Relaxed crystal structures

ThP2S6 (P42/m), relaxed in HSE06+D3:
{"group": "P4_2/m", "cell": {"a": 6.732, "c": 9.857}, "sites": [["Th", "2e", 0, 0, 0.25], ["P", "4j", 0.0654, 0.3497, 0], ["S", "4j", 0.1828, 0.825, 0], ["S", "8k", 0.2275, 0.3264, 0.1695]]}

InPS4 (I-4), relaxed in HSE06+D3:
{"group": "I-4", "cell": {"a": 5.529, "c": 9.066}, "sites": [["In", "2a", 0, 0, 0], ["P", "2d", 0, 0.5, 0.75], ["S", "8g", 0.3057, 0.245, 0.1312]]}

KPS2 (Pnma), relaxed in HSE06+D3:
{"group": "Pnma", "cell": {"a": 8.841, "b": 3.786, "c": 11.405}, "sites": [["K", "4c", 0.3682, 0.75, 0.1651], ["P", "4c", 0.0702, 0.25, 0.0279], ["S", "4c", 0.0874, 0.25, 0.2014], ["S", "4c", 0.2621, 0.25, 0.9392]]}

Li4P2S6 (P-31m), relaxed in HSE06+D3:
{"group": "P-31m", "cell": {"a": 5.956, "c": 6.327}, "sites": [["Li", "2c", "1/3", "2/3", 0], ["Li", "2d", "1/3", "2/3", 0.5], ["P", "2e", 0, 0, 0.1759], ["S", "6k", 0.3295, 0, 0.249]]}

Sn2P2S6 (R-3), relaxed in HSE06+D3:
{"group": "R-3", "cell": {"a": 6.516, "c": 18.704}, "sites": [["Sn", "6c", 0, 0, 0.3081], ["P", "6c", 0, 0, 0.0584], ["S", "18f", 0.2508, -0.0795, 0.0878]]}

ZrP2S6 (P42/m), relaxed in HSE06+D3:
{"group": "P4_2/m", "cell": {"a": 6.564, "c": 9.393}, "sites": [["Zr", "2e", 0, 0, 0.25], ["P", "4j", 0.0606, 0.3431, 0], ["S", "4j", 0.1865, 0.8419, 0], ["S", "8k", 0.2194, 0.3101, 0.1802]]}

K5P3S8 (P1), relaxed in HSE06+D3:
{"group": "P1", "cell": {"a": 8.634, "b": 8.655, "c": 7.644, "alpha": 105.02, "beta": 113.11, "gamma": 115.74}, "sites": [["K", "1a", 0.5, 0.25, 0.75], ["K", "1a", 0.0855, 0.6869, 0.3064], ["K", "1a", 0.8283, 0.1126, 0.5296], ["K", "1a", 0.3343, 0.7286, 0.8684], ["K", "1a", 0.5613, 0.4772, 0.3426], ["P", "1a", 0.8242, 0.9106, 0.9612], ["P", "1a", -0.0062, 0.2378, 0.1884], ["P", "1a", 0.0467, 0.8606, 0.9189], ["S", "1a", 0.7515, 0.2387, 0.1631], ["S", "1a", 0.8926, 0.5634, 0.792], ["S", "1a", 0.5971, 0.8339, 0.6658], ["S", "1a", 0.7379, 0.763, 0.1091], ["S", "1a", 0.122, 0.3722, 1.0548], ["S", "1a", 0.203, 0.3307, 0.5011], ["S", "1a", 0.0819, 0.9344, 0.7017], ["S", "1a", 0.3203, 1.0183, 0.2219]]}

KPS2 (C2/c), relaxed in HSE06+D3:
{"group": "C2/c", "cell": {"a": 9.907, "b": 12.273, "c": 7.154, "beta": 88.29}, "sites": [["K", "8f", 0.7698, 0.309, 0.2361], ["P", "8f", 0.9531, 0.0641, 0.1], ["S", "8f", 1.0149, 0.2072, 0.9979], ["S", "8f", 0.7551, 0.0485, 0.1307]]}

NaPS2 (C2/c), relaxed in HSE06+D3:
{"group": "C2/c", "cell": {"a": 9.647, "b": 10.76, "c": 6.867, "beta": 97.71}, "sites": [["Na", "8f", 0.2112, 0.1711, 0.2321], ["P", "8f", 0.0412, 0.422, 0.0989], ["S", "8f", 0.0445, 0.2658, 0.5135], ["S", "8f", 0.2488, 0.4268, 0.1387]]}

LiPS2 (C2/c), relaxed in HSE06+D3:
{"group": "C2/c", "cell": {"a": 9.823, "b": 9.287, "c": 6.642, "beta": 92.82}, "sites": [["Li", "8f", 0.2433, 0.174, 0.2711], ["P", "8f", 0.0364, 0.4071, 0.0903], ["S", "8f", 0.0576, 0.2308, 0.5119], ["S", "8f", 0.2387, 0.4175, 0.0983]]}

NaPS2 (C2/c), relaxed in r2SCAN:
{"group": "C2/c", "cell": {"a": 10.04, "b": 10.929, "c": 7.058, "beta": 97.42}, "sites": [["Na", "8f", 0.2149, 0.1725, 0.2348], ["P", "8f", 0.0393, 0.4218, 0.0974], ["S", "8f", 0.0444, 0.2673, 0.5103], ["S", "8f", 0.2396, 0.426, 0.1329]]}

ZnP2S4 (Cc), relaxed in r2SCAN:
{"group": "Cc", "cell": {"a": 9.88, "b": 9.654, "c": 6.694, "beta": 90.66}, "sites": [["Zn", "4a", 0.25, 0.2219, 0.245], ["P", "4a", 0.0334, 0.4313, 0.064], ["P", "4a", 0.959, 0.6148, 0.8866], ["S", "4a", 0.0539, 0.2041, 0.4374], ["S", "4a", 0.9595, 0.734, 0.4136], ["S", "4a", 0.2324, 0.4469, 0.1024], ["S", "4a", 0.7588, 0.6063, 0.9263]]}
